Relaxed surfaces of Sr2ZnS3 (Pnma)

Miller indices refer to the conventional cell with roughly a = 8.5 Å, b = 4.1 Å, c = 16.5 Å. A slab's termination, or an adsorbate's site, needn't be the most stable one. Unless it was free, the lattice is the bulk crystal's, which may come from another functional.

A (001) slab (12 S, 8 Sr and 4 Zn atoms), relaxed in r2SCAN with the first 9 atoms held:
24
Lattice="4.0737 0 0 0 8.4921 0 0 0 30.4913" pbc="T T F"
Sr 3.055 6.443 13.062
S 3.055 1.074 13.563
S 1.018 4.319 14.005
Zn 3.055 3.172 14.572
Sr 1.018 0.682 15.919
S 3.055 6.957 16.096
S 3.055 2.711 16.878
Sr 1.018 4.928 17.056
Zn 3.055 7.418 18.403
S 1.018 5.689 7.866
Sr 3.055 3.52 7.999
S 1.018 1.502 8.521
Sr 3.055 7.808 8.833
Zn 1.018 5.339 10.162
S 3.055 4.204 10.839
S 1.018 7.423 11.165
Sr 1.018 2.021 11.654
S 1.018 0.033 19.009
S 3.055 5.304 19.378
Sr 3.055 2.25 19.904
Sr 1.018 6.12 21.281
S 1.018 3.087 21.789
Zn 1.018 0.942 22.377
S 3.055 8.227 22.373

A (210) slab (48 S, 32 Sr and 16 Zn atoms), relaxed in r2SCAN:
96
Lattice="11.7684 0 0 0 16.4384 0 0 0 27.1407" pbc="T T F"
S 2.734 11.746 7.871
S 8.618 12.912 7.871
Zn 8.294 10.691 8.116
Sr 11.516 11.844 8.12
Sr 5.632 12.814 8.12
Zn 2.41 13.966 8.116
S 6.2 9.897 8.431
S 0.316 14.76 8.431
Sr 3.531 8.759 8.653
Sr 9.415 15.899 8.653
S 9.968 9.482 8.895
S 4.083 15.175 8.895
S 7.129 1.128 9.116
S 1.245 7.092 9.116
Sr 2.086 0.68 9.948
S 10.912 1.646 9.949
S 5.028 6.574 9.949
Sr 7.97 7.539 9.948
S 2.528 3.641 10.178
Sr 5.557 3.573 10.246
S 8.412 4.579 10.178
Sr 11.441 4.647 10.246
Zn 8.698 2.285 10.315
Zn 2.814 5.935 10.315
Zn 5.724 10.434 10.742
Zn 11.608 14.223 10.742
S 0.104 11.909 11.017
S 5.988 12.749 11.017
Sr 8.879 11.81 11.07
Sr 2.995 12.847 11.07
Sr 0.595 8.852 11.357
S 3.497 9.885 11.386
S 9.381 14.773 11.386
Sr 6.479 15.806 11.357
S 4.289 1.126 12.087
S 10.173 7.093 12.087
S 7.251 9.412 12.11
S 1.367 15.246 12.11
Sr 10.94 0.726 12.816
S 8.038 1.662 12.829
S 2.154 6.557 12.829
Sr 5.056 7.493 12.816
S 11.401 3.752 13.14
S 5.517 4.467 13.14
Sr 2.647 3.54 13.169
Sr 8.532 4.679 13.169
Zn 5.842 2.168 13.448
Zn 11.727 6.051 13.448
Zn 2.862 10.387 13.693
Zn 8.746 14.27 13.693
Sr 6.057 11.759 13.971
S 9.072 11.971 14.001
S 3.188 12.686 14.001
Sr 0.173 12.899 13.971
Sr 9.533 8.946 14.324
S 0.666 9.881 14.312
S 6.55 14.776 14.312
Sr 3.649 15.712 14.324
S 1.453 1.193 15.03
S 7.337 7.027 15.03
S 4.416 9.345 15.053
S 10.3 15.312 15.053
Sr 8.109 0.633 15.784
S 5.207 1.666 15.755
S 11.091 6.554 15.755
Sr 2.225 7.587 15.784
Sr 11.594 3.591 16.071
S 8.6 3.689 16.123
S 2.716 4.53 16.123
Sr 5.709 4.628 16.071
Zn 2.98 2.215 16.398
Zn 8.865 6.004 16.398
Zn 0.006 10.504 16.825
Zn 5.891 14.154 16.825
Sr 3.147 11.792 16.895
Sr 9.031 12.866 16.895
S 6.177 11.86 16.963
S 0.293 12.798 16.963
Sr 6.618 8.899 17.193
S 9.561 9.865 17.191
S 3.677 14.793 17.191
Sr 0.734 15.758 17.193
S 1.575 9.347 18.024
S 7.459 15.311 18.024
S 10.505 1.263 18.245
S 4.621 6.956 18.245
Sr 5.174 0.54 18.487
Sr 11.058 7.679 18.487
S 2.505 1.678 18.71
S 8.389 6.541 18.71
Zn 0.41 2.472 19.025
Sr 8.957 3.625 19.021
Sr 3.073 4.595 19.021
Zn 6.294 5.747 19.025
S 5.97 3.526 19.27
S 0.086 4.693 19.27

A (101) slab (24 S, 16 Sr and 8 Zn atoms), relaxed in r2SCAN:
48
Lattice="4.0737 0 0 0 18.5024 0 0 0 32.5281" pbc="T T F"
Sr 1.018 8.528 8.233
S 3.055 10.404 8.967
S 3.055 6.713 9.196
S 3.055 14.131 10.233
Zn 3.055 8.674 10.606
Sr 1.018 16.173 10.719
Sr 1.018 11.865 10.77
Sr 1.018 5.592 11.12
S 3.055 18.029 11.692
S 1.018 2.9 11.827
S 1.018 8.775 11.759
Zn 1.018 0.697 12.319
Zn 3.055 14.071 12.56
S 3.055 11.804 13.077
S 3.055 5.959 13.293
S 1.018 15.077 13.4
Sr 3.055 2.858 13.972
Sr 3.055 8.939 14.172
Zn 1.018 5.855 14.564
S 1.018 0.601 14.72
Sr 3.055 17.026 14.8
Sr 1.018 12.675 15.212
S 1.018 7.747 15.909
S 1.018 4.047 15.974
S 3.055 10.755 16.619
S 3.055 14.455 16.554
Sr 3.055 5.827 17.316
Sr 1.018 1.476 17.728
S 3.055 17.901 17.808
Zn 3.055 12.648 17.964
Sr 1.018 9.563 18.357
Sr 1.018 15.645 18.556
S 3.055 3.426 19.128
S 1.018 12.543 19.235
S 1.018 6.698 19.451
Zn 1.018 4.431 19.968
Zn 3.055 17.805 20.209
S 3.055 15.602 20.701
S 1.018 0.474 20.836
S 3.055 9.728 20.769
Sr 3.055 12.91 21.408
Sr 3.055 2.33 21.809
Sr 3.055 6.637 21.758
Zn 1.018 9.828 21.923
S 1.018 4.371 22.296
S 1.018 11.79 23.332
S 1.018 8.098 23.561
Sr 3.055 9.974 24.295

A (111) slab (36 S, 24 Sr and 12 Zn atoms), relaxed in r2SCAN:
72
Lattice="9.4186 0 0 1.7619 16.8438 0 0 0 26.9774" pbc="T T F"
S 3.007 2.077 7.963
Sr 6.953 13.093 8.078
S 5.885 10.404 8.476
Zn 4.02 11.589 8.666
S 8.171 15.645 8.774
S 4.293 13.85 8.882
Zn 4.577 3.052 9.128
S 4.6 5.255 9.316
S 2.078 10.728 9.39
Sr 5.362 16.693 9.606
Sr 4.33 8.132 9.734
Sr 1.823 4.236 9.824
Sr 1.509 13.63 9.967
Sr 8.009 1.057 10.201
Sr 8.912 9.45 10.166
S 1.321 7.112 10.412
S 8.258 12.424 10.576
S 8.477 3.941 10.818
Zn 7.948 14.769 10.921
S 5.268 1.82 11.132
S 6.981 7.533 11.068
S 1.427 1.087 11.306
Zn 8.83 6.197 11.343
Sr 5.44 12.15 11.578
Zn 2.311 10.668 11.822
Sr 5.826 4.811 11.916
S 9.825 15.576 12.006
S 6.062 15.029 12.329
Zn 3.241 2.027 12.416
S 4.22 9.497 12.365
S 2.711 12.878 12.529
S 2.859 4.297 12.718
S 9.851 9.885 13.005
Sr 2.325 7.349 13.233
Sr 3.247 15.77 13.255
Sr 9.59 3.216 13.471
Sr 9.248 12.826 13.507
Sr 6.171 0.272 13.723
Sr 7.094 8.694 13.745
S 8.986 6.158 13.973
S 6.56 11.746 14.259
S 6.708 3.164 14.448
S 3.356 1.014 14.648
S 5.199 6.546 14.613
Zn 6.177 14.016 14.562
S 9.012 0.467 14.972
Sr 3.592 11.232 15.062
Zn 7.108 5.375 15.155
Sr 3.979 3.893 15.4
Zn 10.008 9.845 15.634
S 7.992 14.956 15.671
S 4.15 14.223 15.846
S 2.437 8.51 15.909
Zn 1.471 1.274 16.056
S 10.36 12.102 16.159
S 1.16 3.619 16.402
S 8.098 8.931 16.565
Sr 9.925 6.593 16.812
Sr 10.828 14.986 16.776
Sr 7.909 2.413 17.011
Sr 5.089 7.911 17.243
Sr 7.596 11.807 17.153
Sr 5.819 16.194 17.372
S 7.341 5.315 17.588
S 4.819 10.788 17.661
Zn 4.841 12.991 17.849
S 5.125 2.193 18.095
S 1.248 0.398 18.203
Zn 5.399 4.454 18.312
S 3.534 5.639 18.501
Sr 2.466 2.95 18.899
S 6.412 13.966 19.015

A (001) slab (12 S, 8 Sr and 4 Zn atoms), relaxed in r2SCAN:
24
Lattice="4.0737 0 0 0 8.4921 0 0 0 30.4705" pbc="T T F"
Sr 1.018 6.192 8.131
S 1.018 3.34 8.184
S 3.055 8.278 8.468
Zn 1.018 1.178 8.901
Sr 3.055 3.486 10.486
S 1.018 5.751 10.873
S 1.018 1.439 11.338
Sr 3.055 7.796 11.684
Zn 1.018 5.294 13.155
S 3.055 4.126 13.619
S 1.018 7.411 14.085
Sr 1.018 2.004 14.473
Sr 3.055 6.488 15.998
S 3.055 1.081 16.385
S 1.018 4.366 16.851
Zn 3.055 3.198 17.316
Sr 1.018 0.696 18.786
S 3.055 7.053 19.133
S 3.055 2.741 19.598
Sr 1.018 5.006 19.985
Zn 3.055 7.314 21.569
S 1.018 0.214 22.002
Sr 3.055 2.3 22.34
S 3.055 5.152 22.286

A (001) slab (24 S, 16 Sr and 8 Zn atoms), relaxed in r2SCAN with the first 27 atoms held:
48
Lattice="4.0737 0 0 0 8.4921 0 0 0 46.9297" pbc="T T F"
Zn 3.055 3.172 14.572
Sr 1.018 0.682 15.919
S 3.055 6.957 16.096
S 3.055 2.711 16.878
Sr 1.018 4.928 17.056
Zn 3.055 7.418 18.403
S 1.018 0.073 18.97
S 3.055 5.32 19.412
Sr 3.055 2.197 19.913
Sr 1.018 6.295 21.281
S 1.018 3.173 21.782
S 3.055 8.419 22.224
Zn 1.018 1.074 22.791
Sr 3.055 3.564 24.138
S 1.018 5.781 24.316
S 1.018 1.535 25.098
Sr 3.055 7.81 25.275
Zn 1.018 5.32 26.622
S 3.055 4.173 27.189
S 1.018 7.419 27.631
Sr 1.018 2.049 28.132
Sr 3.055 6.443 29.5
S 3.055 1.074 30.001
S 1.018 4.319 30.443
Zn 3.055 3.172 31.011
Sr 1.018 0.682 32.358
S 3.055 6.957 32.535
S 1.018 5.691 7.883
Sr 3.055 3.523 8.015
S 1.018 1.502 8.53
Sr 3.055 7.808 8.853
Zn 1.018 5.341 10.181
S 3.055 4.206 10.855
S 1.018 7.423 11.184
Sr 1.018 2.022 11.653
Sr 3.055 6.45 13.091
S 3.055 1.081 13.558
S 1.018 4.313 14.02
S 3.055 2.706 33.3
Sr 1.018 4.932 33.475
Zn 3.055 7.412 34.847
S 1.018 0.03 35.446
S 3.055 5.296 35.811
Sr 3.055 2.25 36.333
Sr 1.018 6.108 37.716
S 1.018 3.078 38.222
Zn 1.018 0.93 38.803
S 3.055 8.215 38.806

A (210) slab (72 S, 48 Sr and 24 Zn atoms), relaxed in r2SCAN with the first 52 atoms held:
144
Lattice="11.7684 0 0 0 16.4384 0 0 0 33.0198" pbc="T T F"
Zn 5.814 2.194 13.562
Zn 11.698 6.025 13.562
Zn 2.89 10.414 13.579
Zn 8.775 14.244 13.579
Sr 6.097 11.761 13.833
Sr 0.213 12.897 13.833
S 9.107 11.938 13.898
S 3.223 12.72 13.898
Sr 9.478 8.903 14.254
S 0.653 9.846 14.255
S 6.537 14.811 14.255
Sr 3.594 15.754 14.254
S 1.48 1.185 15.048
S 7.364 7.034 15.048
S 4.404 9.404 15.032
S 10.289 15.253 15.032
Sr 8.175 0.684 15.826
S 5.232 1.627 15.825
S 11.116 6.592 15.825
Sr 2.291 7.535 15.826
Sr 11.556 3.541 16.247
S 8.545 3.719 16.182
S 2.661 4.501 16.182
Sr 5.671 4.678 16.247
Zn 2.994 2.194 16.501
Zn 8.878 6.025 16.501
Zn 0.07 10.414 16.519
Zn 5.954 14.244 16.519
Sr 3.277 11.761 16.772
S 6.287 11.938 16.838
S 0.403 12.72 16.838
Sr 9.161 12.897 16.772
Sr 6.658 8.903 17.193
S 9.601 9.846 17.194
S 3.717 14.811 17.194
Sr 0.773 15.754 17.193
S 10.428 1.185 17.988
S 4.544 7.034 17.988
S 1.584 9.404 17.971
S 7.468 15.253 17.971
Sr 5.355 0.684 18.766
S 2.411 1.627 18.765
S 8.296 6.592 18.765
Sr 11.239 7.535 18.766
S 5.725 3.719 19.122
S 11.609 4.501 19.122
Sr 8.735 3.541 19.187
Sr 2.851 4.678 19.187
Zn 0.174 2.194 19.441
Zn 6.058 6.025 19.441
Zn 9.018 10.414 19.458
Zn 3.134 14.244 19.458
S 2.738 11.766 7.805
S 8.622 12.892 7.805
Zn 8.284 10.671 8.057
Sr 11.518 11.836 8.057
Sr 5.634 12.822 8.057
Zn 2.4 13.987 8.057
S 6.183 9.892 8.375
S 0.299 14.766 8.375
Sr 3.53 8.711 8.629
Sr 9.414 15.946 8.629
S 9.955 9.477 8.873
S 4.071 15.181 8.873
S 7.132 1.155 9.117
S 1.247 7.064 9.117
Sr 2.094 0.717 9.962
S 10.907 1.648 9.979
S 5.023 6.572 9.979
Sr 7.979 7.502 9.962
S 2.517 3.646 10.244
S 8.401 4.573 10.244
Sr 5.549 3.579 10.344
Sr 11.433 4.64 10.344
Zn 8.69 2.286 10.37
Zn 2.806 5.934 10.37
Zn 5.724 10.425 10.672
Zn 11.608 14.233 10.672
S 0.124 11.91 10.944
S 6.008 12.747 10.944
Sr 8.896 11.79 10.98
Sr 3.012 12.868 10.98
Sr 0.579 8.814 11.324
S 3.487 9.89 11.326
S 9.371 14.767 11.326
Sr 6.464 15.844 11.324
S 4.3 1.158 12.102
S 10.184 7.061 12.102
S 7.235 9.411 12.068
S 1.35 15.246 12.068
Sr 10.949 0.747 12.852
S 8.013 1.65 12.854
S 2.129 6.569 12.854
Sr 5.065 7.472 12.852
S 11.377 3.739 13.231
S 5.492 4.481 13.231
Sr 2.622 3.555 13.266
Sr 8.506 4.664 13.266
Sr 0.442 11.774 19.754
S 3.456 11.958 19.789
S 9.34 12.7 19.789
Sr 6.326 12.883 19.754
Sr 3.883 8.966 20.168
S 6.819 9.87 20.166
S 0.935 14.788 20.166
Sr 9.767 15.691 20.168
S 10.533 9.377 20.918
S 4.648 15.281 20.918
S 7.598 1.192 20.952
S 1.714 7.027 20.952
Sr 2.484 0.595 21.695
S 11.346 1.671 21.693
S 5.462 6.548 21.693
Sr 8.369 7.624 21.695
Sr 5.937 3.57 22.04
Sr 0.052 4.649 22.04
S 2.94 3.691 22.076
S 8.824 4.528 22.076
Zn 9.108 2.206 22.347
Zn 3.224 6.013 22.347
Zn 6.142 10.505 22.65
Zn 0.258 14.153 22.65
Sr 9.283 11.798 22.675
Sr 3.399 12.859 22.675
S 0.547 11.866 22.776
S 6.431 12.792 22.776
S 3.926 9.867 23.041
S 9.81 14.791 23.041
Sr 0.97 8.937 23.058
Sr 6.854 15.721 23.058
S 7.701 9.375 23.902
S 1.817 15.283 23.902
S 4.877 1.258 24.147
S 10.761 6.961 24.147
Sr 11.303 0.492 24.391
Sr 5.418 7.727 24.391
S 8.649 1.673 24.645
S 2.765 6.547 24.645
Zn 6.548 2.452 24.963
Sr 3.314 3.617 24.962
Sr 9.199 4.602 24.962
Zn 0.664 5.768 24.963
S 0.326 3.547 25.214
S 6.21 4.673 25.214
